Relaxed structures from a DFT study of an O vacancy near the interface of amorphous Al2O3 on amorphous In3GaZn2O8

They can include metastable forms and reference structures, such as a clean host or a free molecule. Learned potentials proposed many of the starting structures, and made any amorphous part.

A reaction's end (Al52Ga10H2In30O157Zn20, charge +2), relaxed in r2SCAN:
271
Lattice="11 0 0 0 11 0 0 0 26.1985" pbc="T T T"
O 0.319 10.05 0.223
O 7.537 9.465 0.269
In 8.214 3.529 0.413
O 5.424 7.115 0.382
In 2.539 3.727 0.637
Zn 6.937 0.245 0.8
Zn 3.603 0.329 0.763
O 9.171 5.21 0.978
Ga 5.694 5.277 0.993
O 6.013 3.238 1.122
In 3.423 7.439 1.122
In 9.396 9.097 1.102
O 1.293 7.722 1.163
O 3.832 5.204 1.41
In 0.065 6.013 1.428
Zn 0.044 2.404 1.641
O 9.177 2.239 1.696
O 3.27 9.663 1.731
O 3.298 2.028 1.899
Zn 1.336 9.713 1.971
O 1.018 3.977 2.265
O 5.852 0.126 2.413
O 9.451 7.476 2.417
O 0.869 0.783 2.57
O 8.86 10.52 2.58
O 6.495 5.713 2.682
Zn 8.432 5.731 2.713
In 5.352 2.135 2.764
O 3.947 7.256 3.159
Zn 4.133 5.178 3.413
Ga 10.329 0.085 3.529
Ga 2.352 1.536 3.472
Zn 8.879 2.726 3.53
O 0.574 6.502 3.623
O 0.244 9.43 3.639
In 4.277 9.457 3.57
O 7.168 1.967 3.931
O 9.429 4.514 3.999
Ga 10.199 7.724 4.13
In 7.267 10.706 4.145
O 4.724 3.514 4.184
O 6.153 8.932 4.193
O 3.548 0.36 4.283
In 0.646 4.427 4.319
Zn 2.318 7.108 4.294
O 10.049 1.509 4.613
In 6.41 6.897 4.568
O 2.665 5.276 4.82
O 1.777 2.571 4.886
O 8.537 7.131 5.016
O 2.952 8.701 5.222
Zn 1.187 9.482 5.375
In 6.323 2.874 5.62
O 8.848 10.168 5.576
O 6.845 4.991 5.664
O 10.849 8.093 5.912
Zn 4.323 0.505 6.046
O 6.355 0.497 5.995
In 8.952 5.005 6.053
In 3.143 3.883 6.194
O 0.099 4.83 6.312
O 5.169 6.929 6.273
In 9.156 1.047 6.478
Zn 1.186 1.573 6.519
O 4.527 2.38 6.62
O 8.14 2.959 6.758
In 8.876 8.412 6.844
O 1.22 10.64 6.864
Zn 0.385 6.556 7.073
In 3.872 8.233 7.121
Zn 5.865 5.468 7.314
O 10.633 1.913 7.555
O 4.314 10.291 7.618
O 2.127 2.835 7.736
O 9.357 6.432 7.663
O 1.776 7.743 7.89
O 7.168 8.751 7.997
In 6.438 10.767 8.015
O 4.17 4.72 8.086
Ga 0.915 9.453 8.206
O 8.355 0.559 8.401
In 4.01 2.554 8.704
O 10.164 9.156 8.812
In 7.791 2.775 8.858
O 6.826 4.836 8.931
O 5.952 1.701 8.96
In 0.386 3.027 9.081
O 4.358 7.983 9.224
Zn 8.647 5.597 9.26
O 9.461 3.858 9.723
Zn 2.282 7.502 9.845
O 1.796 9.67 9.827
In 3.921 10.113 9.802
In 6.554 8.097 9.878
O 3.239 1.106 10.022
In 4.804 5.239 10.052
In 9.284 0.075 10.174
Ga 10.15 8.035 10.35
O 6.044 10.125 10.257
O 10.835 1.389 10.448
O 1.81 3.709 10.422
O 8.501 7.17 10.459
Zn 1.465 0.444 10.648
O 4.627 3.283 10.729
O 0.54 6.91 10.659
O 7.983 1.693 10.906
Zn 6.001 1.824 10.98
O 3.204 6.315 11.123
O 6.008 6.492 11.211
Ga 3 2.691 11.547
O 9.846 9.506 11.533
In 9.309 2.959 11.855
In 1.446 5.286 11.867
O 3.718 9.479 11.909
Zn 7.863 6.35 12.208
O 2.138 1.19 12.355
In 4.493 7.474 12.361
Zn 5.606 10.318 12.366
O 10.824 4.096 12.531
O 5.368 1.16 12.657
O 7.947 4.476 12.696
O 6.247 8.58 12.761
O 2.868 3.996 12.856
O 10.088 1.432 13.344
Ga 9.915 8.931 13.297
In 2.432 9.557 13.51
O 8.677 7.557 13.562
Ga 0.904 1.436 13.65
O 0.632 8.397 13.737
O 1.037 5.652 14.138
O 3.394 7.735 14.068
Ga 5.932 1.716 14.314
O 5.583 3.623 14.297
Al 7.31 4.063 14.276
Al 0.066 4.216 14.253
Zn 3.772 4.225 14.444
O 7.689 2.308 14.584
In 7.179 8.707 14.606
O 1.35 10.911 14.629
O 1.033 2.851 14.8
O 9.374 9.927 14.819
O 6.194 10.575 14.752
Al 0.78 7.124 14.972
In 9.267 1.117 15.245
O 9.641 4.399 15.293
O 7.269 5.56 15.356
O 3.415 9.704 15.734
O 4.92 1.446 15.926
O 4.062 5.804 15.857
Al 8.969 5.939 15.928
O 10.197 7.256 15.852
Al 3.705 7.656 15.866
O 5.649 7.747 15.947
Al 4.937 10.667 15.948
O 1.973 7.047 16.25
O 3.03 3.582 16.342
Al 9.788 8.956 16.319
Al 1.858 10.547 16.32
Al 5.763 5.833 16.391
Al 1.313 2.668 16.593
Al 2.403 5.291 16.711
O 8.073 8.606 16.671
H 8.317 0.364 16.826
O 10.494 2.062 16.759
O 2.132 1.147 16.918
O 0.341 9.684 16.932
Al 4.511 2.828 17.009
O 0.719 4.388 17.046
Al 9.857 3.708 17.209
O 5.72 4.142 17.23
Al 6.534 8.296 17.501
O 5.444 9.936 17.496
O 8.111 2.923 17.566
O 8.897 5.251 17.567
O 6.606 6.411 17.928
O 3.891 7.75 17.903
Al 7.297 4.439 18.043
H 6.103 0.186 18.211
Al 8.099 1.328 18.189
O 2.589 10.216 18.212
O 4.167 2.007 18.527
O 2.587 5.354 18.477
Al 4.069 9.367 18.488
Al 0.858 9.6 18.705
O 6.522 0.826 18.846
Al 2.51 1.114 18.784
O 1.45 2.616 18.772
O 10.181 3.523 19.084
Al 1.121 4.416 19.064
Al 2.793 6.971 19.082
O 1.378 7.997 19.242
O 6.753 8.518 19.256
O 10.17 9.108 19.274
O 9.311 0.905 19.373
O 0.045 5.778 19.446
O 0.799 0.256 19.5
Al 10.871 1.903 19.465
Al 7.186 6.781 19.661
O 7.5 4.679 19.806
Al 9.429 5.038 19.887
Al 10.643 7.442 19.92
Al 5.015 1.544 20.034
O 8.895 6.811 20.001
O 4.491 9.406 20.19
Al 9.418 10.348 20.251
O 3.318 0.822 20.484
Al 6.276 9.724 20.516
O 3.497 6.753 20.698
O 1.804 4.309 20.897
O 5.987 6.327 20.891
O 5.903 2.82 20.969
O 7.934 10.079 21.052
O 5.731 0.366 21.239
O 0.38 1.937 21.22
Al 6.19 4.581 21.274
Al 0.878 0.23 21.432
O 1.894 9.779 21.476
Al 3.621 10.289 21.526
O 9.816 4.646 21.59
O 0.066 7.435 21.648
Al 2.895 5.444 21.692
O 10.322 10.473 21.734
Al 4.901 7.441 21.793
Al 1.3 3.101 22.079
O 6.164 8.729 22.069
Al 6.556 1.647 22.282
O 4.333 4.544 22.25
Al 1.606 8.157 22.395
Al 0.052 5.764 22.51
O 3.536 8.467 22.603
O 8.183 2.309 22.69
Al 7.579 9.572 22.711
O 7.166 4.838 22.807
O 1.841 6.323 22.808
O 2.686 2.404 22.99
Al 8.825 4.137 22.979
O 3.974 10.961 23.226
O 0.585 4.06 23.329
O 0.977 0.409 23.38
Al 10.443 10.043 23.433
O 7.014 0.085 23.535
Al 4.107 3.315 23.486
O 8.987 8.917 23.519
O 5.051 6.716 23.568
O 5.547 2.292 23.658
O 9.73 5.872 23.744
Al 2.603 0.843 23.841
O 0.707 8.82 23.877
Al 6.469 5.812 24.129
Al 4.072 8.059 24.237
Al 8.582 1.576 24.279
Al 5.389 10.901 24.322
Al 9.195 7.37 24.432
O 9.831 0.353 24.591
O 9.333 3.361 24.619
O 7.467 7.143 24.793
O 5.33 9.19 24.837
Al 0.062 3.839 24.979
O 3.963 3.366 25.266
Al 0.516 0.591 25.402
O 2.757 8.003 25.352
O 2.332 0.542 25.517
O 6.416 4.64 25.458
O 7.435 1.811 25.629
Al 5.661 2.613 25.564
Al 0.958 8.39 25.635
O 5.166 0.798 25.841
O 10.213 7.737 25.812
Al 6.497 8.253 25.807
O 0.493 2.326 25.872
O 0.986 4.963 25.969

A reaction's end (Al52Ga10H2In30O157Zn20, charge +2), relaxed in r2SCAN:
271
Lattice="11 0 0 0 11 0 0 0 26.1985" pbc="T T T"
O 0.298 10.045 0.218
O 7.52 9.461 0.286
In 8.212 3.526 0.397
O 5.423 7.109 0.389
In 2.519 3.742 0.646
Zn 6.916 0.241 0.814
Zn 3.574 0.345 0.777
O 9.159 5.209 0.976
Ga 5.686 5.276 0.997
O 5.996 3.249 1.138
In 3.421 7.447 1.112
In 9.389 9.098 1.091
O 1.289 7.723 1.15
O 3.821 5.213 1.417
In 0.05 6.021 1.418
Zn 0.029 2.413 1.639
O 9.162 2.243 1.699
O 3.261 9.669 1.73
O 3.295 2.045 1.915
Zn 1.326 9.711 1.955
O 1.006 3.985 2.264
O 5.84 0.128 2.438
O 9.449 7.478 2.412
O 0.863 0.787 2.56
O 8.854 10.519 2.578
O 6.488 5.716 2.691
Zn 8.427 5.731 2.708
In 5.34 2.145 2.777
O 3.948 7.273 3.151
Zn 4.139 5.199 3.41
Ga 10.325 0.091 3.517
Ga 2.342 1.534 3.469
Zn 8.877 2.741 3.525
O 0.577 6.512 3.618
O 0.245 9.436 3.633
In 4.286 9.469 3.559
O 7.166 1.979 3.926
O 9.434 4.526 3.998
Ga 10.204 7.734 4.122
In 7.273 10.71 4.143
O 4.722 3.536 4.205
O 6.155 8.94 4.205
O 3.54 0.365 4.288
In 0.651 4.44 4.318
Zn 2.32 7.122 4.282
O 10.051 1.519 4.596
In 6.42 6.907 4.563
O 2.665 5.293 4.818
O 1.782 2.581 4.879
O 8.546 7.144 5.015
O 2.96 8.708 5.22
Zn 1.197 9.494 5.362
In 6.342 2.883 5.619
O 8.863 10.175 5.568
O 6.862 4.999 5.662
O 10.862 8.104 5.909
Zn 4.343 0.498 6.039
O 6.374 0.501 5.994
In 8.965 5.02 6.049
In 3.181 3.871 6.15
O 0.105 4.837 6.314
O 5.183 6.932 6.27
In 9.178 1.055 6.464
Zn 1.209 1.577 6.51
O 4.554 2.372 6.616
O 8.159 2.968 6.748
In 8.89 8.423 6.834
O 1.228 10.647 6.859
Zn 0.403 6.565 7.061
In 3.883 8.233 7.11
Zn 5.886 5.475 7.308
O 10.652 1.94 7.529
O 4.338 10.286 7.61
O 2.159 2.849 7.715
O 9.373 6.451 7.659
O 1.79 7.746 7.89
O 7.189 8.759 7.998
In 6.46 10.775 8.011
O 4.2 4.721 8.082
Ga 0.932 9.456 8.198
O 8.382 0.563 8.387
In 4.043 2.57 8.69
In 7.818 2.783 8.838
O 10.185 9.172 8.824
O 6.853 4.85 8.93
O 5.982 1.712 8.958
In 0.43 3.059 9.04
O 4.376 7.975 9.22
Zn 8.667 5.621 9.251
O 9.498 3.882 9.69
Zn 2.304 7.507 9.841
O 1.819 9.68 9.815
In 3.939 10.111 9.786
In 6.576 8.1 9.873
O 3.283 1.112 9.991
In 4.838 5.256 10.04
In 9.336 0.091 10.15
O 6.056 10.125 10.253
O 10.887 1.412 10.391
O 1.842 3.726 10.416
Ga 10.176 8.051 10.361
O 8.528 7.181 10.469
Zn 1.511 0.471 10.611
O 4.664 3.301 10.731
O 0.569 6.932 10.679
O 8.021 1.711 10.874
Zn 6.038 1.841 10.978
O 3.229 6.311 11.12
O 6.032 6.507 11.218
Ga 3.043 2.72 11.534
O 9.872 9.531 11.536
In 9.351 3.002 11.773
In 1.477 5.295 11.871
O 3.714 9.482 11.906
Zn 7.885 6.355 12.214
O 2.221 1.198 12.323
Zn 5.607 10.33 12.329
In 4.499 7.482 12.359
O 10.847 4.12 12.51
O 5.432 1.163 12.659
O 7.981 4.473 12.683
O 6.23 8.604 12.771
O 2.878 3.987 12.881
O 10.168 1.409 13.171
Ga 9.917 8.973 13.3
In 2.445 9.55 13.526
Ga 0.975 1.454 13.584
O 8.675 7.611 13.557
O 0.617 8.411 13.773
O 3.388 7.716 14.065
Al 0.039 4.223 14.238
O 1.03 5.641 14.16
Ga 5.97 1.691 14.337
O 5.655 3.599 14.294
Al 7.392 4.05 14.287
Zn 3.853 4.234 14.429
O 7.739 2.273 14.626
In 7.147 8.699 14.612
O 1.338 10.932 14.607
O 0.955 2.824 14.791
O 6.243 10.607 14.811
O 9.395 9.987 14.851
Al 0.764 7.117 14.98
In 9.413 1.157 15.063
O 9.565 4.364 15.218
O 7.263 5.567 15.343
O 3.409 9.723 15.697
O 4.055 5.784 15.844
O 4.9 1.456 15.922
Al 8.953 5.893 15.935
O 10.175 7.218 15.864
Al 3.704 7.643 15.867
O 5.648 7.711 15.93
Al 4.948 10.677 15.983
O 1.963 7.035 16.247
O 2.995 3.567 16.324
Al 9.79 8.928 16.312
Al 1.852 10.542 16.308
Al 5.763 5.838 16.389
Al 1.286 2.66 16.576
O 8.069 8.614 16.65
O 10.406 1.997 16.723
Al 2.383 5.274 16.683
O 2.091 1.144 16.915
O 0.335 9.663 16.919
H 7.727 0.079 17.032
Al 4.479 2.821 17.017
O 0.654 4.341 17.035
H 8.446 0.212 17.221
O 5.682 4.151 17.227
Al 9.79 3.606 17.267
O 5.438 9.854 17.448
O 8.838 5.135 17.538
Al 6.523 8.319 17.499
O 7.954 2.794 17.719
O 6.607 6.412 17.942
O 3.87 7.743 17.884
Al 7.233 4.415 18.082
O 2.577 10.206 18.187
O 2.556 5.343 18.449
O 4.149 2.007 18.537
Al 4.078 9.372 18.468
Al 0.849 9.58 18.697
Al 2.491 1.105 18.782
Al 7.804 1.45 18.756
O 1.406 2.601 18.769
O 10.11 3.456 19.102
Al 1.12 4.399 19.065
Al 2.785 6.961 19.061
O 6.406 0.602 19.224
O 1.351 7.966 19.217
O 6.798 8.561 19.249
O 10.149 9.081 19.265
O 9.29 0.878 19.427
O 0.004 5.728 19.423
O 0.775 0.233 19.491
Al 10.856 1.869 19.5
Al 7.173 6.843 19.671
O 7.489 4.616 19.835
Al 9.395 5 19.913
Al 10.636 7.405 19.904
O 8.882 6.777 19.99
Al 4.965 1.485 20.067
O 4.495 9.449 20.157
Al 9.421 10.304 20.283
Al 6.283 9.928 20.379
O 3.247 0.84 20.492
O 3.496 6.75 20.671
O 1.802 4.303 20.891
O 5.982 6.316 20.873
O 5.89 2.788 20.977
O 7.913 10.207 21.086
O 0.386 1.913 21.237
Al 6.172 4.568 21.279
Al 0.912 0.207 21.437
O 5.524 0.345 21.456
O 1.939 9.778 21.485
O 9.808 4.618 21.603
O 0.076 7.409 21.624
Al 3.694 10.326 21.561
Al 2.9 5.45 21.683
O 10.363 10.423 21.73
Al 4.921 7.477 21.755
O 6.169 8.755 21.994
Al 1.3 3.095 22.083
O 4.323 4.53 22.248
Al 6.486 1.643 22.33
Al 1.619 8.158 22.381
Al 0.054 5.755 22.518
O 3.555 8.455 22.589
O 8.137 2.286 22.689
Al 7.531 9.587 22.696
O 7.155 4.828 22.805
O 1.849 6.32 22.804
O 2.672 2.395 23.009
Al 8.798 4.102 22.975
O 0.587 4.059 23.33
O 3.904 10.918 23.338
O 0.948 0.399 23.414
Al 10.428 10.029 23.436
Al 4.078 3.326 23.508
O 8.955 8.916 23.494
O 7.007 0.093 23.594
O 5.066 6.717 23.551
O 5.517 2.311 23.698
O 9.736 5.875 23.744
Al 2.564 0.849 23.892
O 0.691 8.798 23.863
Al 6.467 5.807 24.128
Al 4.078 8.05 24.221
Al 8.512 1.518 24.273
Al 9.187 7.374 24.415
Al 5.362 10.888 24.36
O 9.791 0.332 24.595
O 9.303 3.355 24.605
O 7.47 7.129 24.804
O 5.338 9.172 24.84
Al 0.03 3.846 24.971
O 3.937 3.379 25.288
O 2.758 8.005 25.34
Al 0.466 0.6 25.408
O 6.402 4.634 25.46
O 2.28 0.593 25.57
Al 5.638 2.622 25.587
Al 0.952 8.383 25.621
O 7.41 1.81 25.65
O 10.202 7.739 25.803
Al 6.5 8.24 25.81
O 5.147 0.8 25.873
O 0.429 2.335 25.872
O 0.965 4.964 25.965

A reaction's end (Al52Ga10H2In30O157Zn20, charge +2), relaxed in r2SCAN:
271
Lattice="11 0 0 0 11 0 0 0 26.1985" pbc="T T T"
O 0.333 10.049 0.207
O 7.538 9.451 0.257
In 8.253 3.492 0.393
In 2.555 3.744 0.636
O 5.551 7.128 0.622
Zn 6.926 0.217 0.81
Zn 3.586 0.337 0.767
O 9.217 5.166 1.01
Ga 5.738 5.244 1.052
In 3.478 7.435 1.104
In 9.399 9.097 1.087
O 5.977 3.18 1.166
O 1.327 7.714 1.169
O 3.859 5.2 1.427
In 0.088 6.014 1.406
Zn 0.063 2.422 1.61
O 9.197 2.222 1.715
O 3.281 9.668 1.734
O 3.308 2.034 1.91
Zn 1.345 9.697 1.946
O 1.041 3.981 2.271
O 9.451 7.476 2.416
O 5.868 0.095 2.452
O 0.877 0.785 2.557
O 8.867 10.511 2.585
Zn 8.458 5.718 2.71
In 5.337 2.109 2.81
O 6.523 5.615 2.779
O 3.981 7.259 3.163
Zn 4.154 5.185 3.416
Ga 10.343 0.102 3.502
Ga 2.356 1.525 3.454
Zn 8.897 2.735 3.527
In 4.329 9.47 3.538
O 0.589 6.508 3.63
O 0.25 9.436 3.621
O 7.183 1.975 3.937
O 9.458 4.511 4.023
Ga 10.214 7.733 4.113
In 7.298 10.701 4.148
O 4.72 3.519 4.244
O 3.603 0.396 4.271
In 0.665 4.438 4.323
Zn 2.343 7.119 4.26
O 6.169 8.938 4.267
O 10.066 1.508 4.617
In 6.426 6.891 4.573
O 2.674 5.292 4.834
O 1.795 2.567 4.871
O 8.557 7.132 5.024
O 2.992 8.718 5.19
Zn 1.219 9.479 5.327
In 6.385 2.88 5.638
O 8.875 10.172 5.583
O 6.875 4.987 5.714
O 10.879 8.105 5.9
Zn 4.372 0.518 6.031
O 6.418 0.529 6.013
In 3.222 3.825 6.1
In 8.982 5.033 6.053
O 0.121 4.81 6.347
O 5.204 6.928 6.298
In 9.172 1.049 6.477
Zn 1.234 1.543 6.478
O 4.601 2.375 6.662
O 8.209 2.974 6.794
In 8.905 8.427 6.827
O 1.353 10.626 6.817
Zn 0.434 6.565 7.039
In 3.908 8.271 7.075
Zn 5.878 5.46 7.336
O 10.71 1.751 7.593
O 4.363 10.323 7.613
O 2.172 2.846 7.683
O 9.399 6.469 7.653
O 1.819 7.771 7.855
O 7.196 8.798 7.982
In 6.468 10.815 8.026
O 4.226 4.716 8.156
Ga 0.951 9.48 8.162
O 8.38 0.591 8.428
In 4.034 2.591 8.721
O 10.204 9.207 8.786
In 7.829 2.799 8.882
O 5.978 1.734 9.014
In 0.433 3.047 8.974
O 6.889 4.858 8.975
Zn 8.715 5.631 9.237
O 4.377 8.033 9.202
O 9.562 3.906 9.694
Zn 2.371 7.531 9.776
In 6.578 8.116 9.823
O 1.812 9.729 9.794
In 3.931 10.148 9.771
O 3.273 1.145 10.045
In 4.919 5.228 10.091
In 9.345 0.14 10.186
Ga 10.207 8.088 10.313
O 6.056 10.13 10.284
O 1.851 3.674 10.369
O 8.557 7.218 10.42
O 10.876 1.486 10.48
Zn 1.488 0.487 10.634
O 0.608 6.953 10.576
O 4.669 3.299 10.821
O 8.05 1.777 10.909
Zn 6.076 1.89 11.034
O 3.269 6.322 11.079
O 6.059 6.577 11.223
O 9.923 9.546 11.526
Ga 3.019 2.705 11.567
In 1.496 5.29 11.666
In 9.455 3.054 11.801
O 3.697 9.501 11.889
Zn 7.945 6.323 12.118
In 4.497 7.512 12.346
Zn 5.6 10.355 12.284
O 2.159 1.215 12.371
O 10.872 4.381 12.583
O 7.978 4.462 12.584
O 5.455 1.164 12.728
O 2.804 4.046 12.861
O 6.156 8.674 12.893
O 10.071 1.486 13.274
Ga 9.919 8.941 13.287
O 8.694 7.558 13.469
In 2.404 9.504 13.496
Ga 0.885 1.4 13.633
O 0.605 8.258 13.703
O 3.37 7.703 14.047
O 5.676 3.846 14.219
Ga 5.893 2.002 14.281
Al 0.062 4.244 14.316
Al 7.535 4.176 14.276
Zn 3.817 4.404 14.37
O 7.677 2.373 14.638
In 7.17 8.434 14.634
O 1.257 10.838 14.579
O 0.896 2.785 14.808
O 1.188 5.489 14.811
O 9.376 9.935 14.809
O 9.439 4.474 15.013
Al 0.749 7.157 15.086
O 6.404 10.493 15.061
In 9.263 1.138 15.198
O 7.254 5.716 15.324
O 3.426 9.784 15.63
H 7.08 10.767 15.715
O 4.911 1.511 15.829
O 3.996 5.823 15.819
O 10.136 7.261 15.898
Al 3.692 7.686 15.867
O 5.599 7.732 15.946
Al 8.952 5.903 15.967
Al 4.896 10.737 16.036
O 2.922 3.584 16.273
O 1.964 7.288 16.32
Al 9.729 8.984 16.342
Al 1.825 10.524 16.285
Al 5.721 5.852 16.385
Al 2.202 5.301 16.484
Al 1.221 2.641 16.601
O 8.016 8.618 16.663
H 8.166 0.369 16.83
O 10.382 1.997 16.76
O 2.093 1.133 16.865
O 0.284 9.714 16.914
Al 4.416 2.881 16.952
O 0.498 4.279 17.087
O 5.677 4.158 17.168
Al 9.742 3.535 17.431
O 8.808 5.091 17.522
Al 6.468 8.324 17.523
O 5.367 9.884 17.49
O 7.966 2.795 17.773
O 6.574 6.424 17.93
O 3.898 7.745 17.887
Al 7.201 4.381 18.1
O 2.559 10.195 18.154
O 2.439 5.344 18.28
Al 7.896 1.17 18.363
O 4.179 2.012 18.445
Al 4.033 9.355 18.506
Al 2.502 1.106 18.738
O 1.387 2.568 18.739
Al 0.802 9.595 18.675
Al 2.678 6.94 18.901
Al 1.073 4.389 19.023
O 6.472 0.56 19.171
O 10.107 3.445 19.214
O 1.305 7.989 19.176
O 10.116 9.081 19.249
O 6.768 8.549 19.265
O 9.31 0.83 19.363
O 10.979 5.733 19.436
O 0.805 0.206 19.528
Al 10.851 1.832 19.534
Al 7.158 6.796 19.671
O 7.439 4.72 19.839
Al 10.619 7.418 19.911
Al 5.063 1.528 19.958
Al 9.377 5.02 19.964
O 8.87 6.798 20.009
O 4.487 9.338 20.222
Al 6.351 9.976 20.349
Al 9.435 10.311 20.286
O 3.341 0.845 20.378
O 3.404 6.755 20.505
O 1.826 4.289 20.831
O 5.897 6.385 20.867
O 5.881 2.824 20.955
O 7.943 10.19 21.11
O 0.429 1.891 21.252
Al 6.085 4.63 21.32
Al 4.788 7.737 21.33
O 5.539 0.362 21.391
Al 0.928 0.181 21.483
O 2.048 9.815 21.547
Al 3.76 10.478 21.525
O 9.78 4.639 21.642
Al 2.902 5.483 21.606
O 0.089 7.429 21.624
O 10.393 10.381 21.735
O 6.133 8.773 21.994
Al 1.355 3.097 22.058
O 4.322 4.569 22.188
Al 6.467 1.677 22.307
Al 1.655 8.138 22.391
Al 0.06 5.75 22.53
O 3.575 8.24 22.593
O 8.135 2.255 22.682
Al 7.519 9.546 22.702
O 7.141 4.829 22.821
O 1.841 6.283 22.764
O 2.74 2.403 22.98
Al 8.765 4.041 22.966
O 0.614 4.034 23.305
O 3.947 10.904 23.316
O 0.989 0.411 23.426
Al 10.416 9.973 23.441
Al 4.108 3.401 23.51
O 8.949 8.874 23.497
O 6.993 0.064 23.59
O 5.553 2.383 23.686
O 9.811 5.866 23.808
Al 2.617 0.866 23.888
O 0.712 8.785 23.866
O 4.966 6.406 24.069
Al 6.515 5.733 24.235
Al 4.101 7.872 24.221
Al 8.498 1.463 24.262
Al 9.214 7.351 24.448
Al 5.376 10.776 24.375
O 9.802 0.297 24.569
O 9.306 3.331 24.587
O 5.344 9.067 24.828
Al 0.035 3.848 24.942
O 7.513 7.085 24.85
O 3.973 3.374 25.294
Al 0.494 0.596 25.366
O 2.778 8.012 25.354
O 2.312 0.617 25.562
Al 5.659 2.582 25.596
O 6.556 4.565 25.569
Al 0.988 8.385 25.631
O 7.431 1.763 25.663
O 5.16 0.751 25.844
O 0.421 2.325 25.847
O 10.235 7.743 25.826
Al 6.516 8.186 25.837
O 0.992 4.941 25.955
